Relaxed crystal structures

Ti4AgGaC2 (P63/mmc), relaxed in r2SCAN:
{"group": "P6_3/mmc", "cell": {"a": 3.054, "c": 27.463}, "sites": [["Ti", "4e", 0, 0, 0.1699], ["Ti", "4f", "1/3", "2/3", 0.0862], ["Ag", "2a", 0, 0, 0], ["Ga", "2c", "1/3", "2/3", 0.25], ["C", "4f", "1/3", "2/3", 0.6279]]}

Ti4AgGaC2 (P-6m2), relaxed in r2SCAN:
{"group": "P-6m2", "cell": {"a": 3.054, "c": 13.727}, "sites": [["Ga", "1c", "1/3", "2/3", 0], ["Ti", "2i", "2/3", "1/3", 0.1601], ["C", "2g", 0, 0, 0.2441], ["Ti", "2h", "1/3", "2/3", 0.3276], ["Ag", "1f", "2/3", "1/3", 0.5]]}

Ti6AuGa (Pm-3), relaxed in r2SCAN:
{"group": "Pm-3", "cell": {"a": 5.074}, "sites": [["Ti", "6f", 0.2486, 0, 0.5], ["Au", "1a", 0, 0, 0], ["Ga", "1b", 0.5, 0.5, 0.5]]}

TiTcGa (P-3m1), relaxed in r2SCAN:
{"group": "P-3m1", "cell": {"a": 4.345, "c": 5.426}, "sites": [["Ti", "1a", 0, 0, 0], ["Ti", "1b", 0, 0, 0.5], ["Tc", "2d", "1/3", "2/3", 0.1924], ["Ga", "2d", "1/3", "2/3", 0.7084]]}
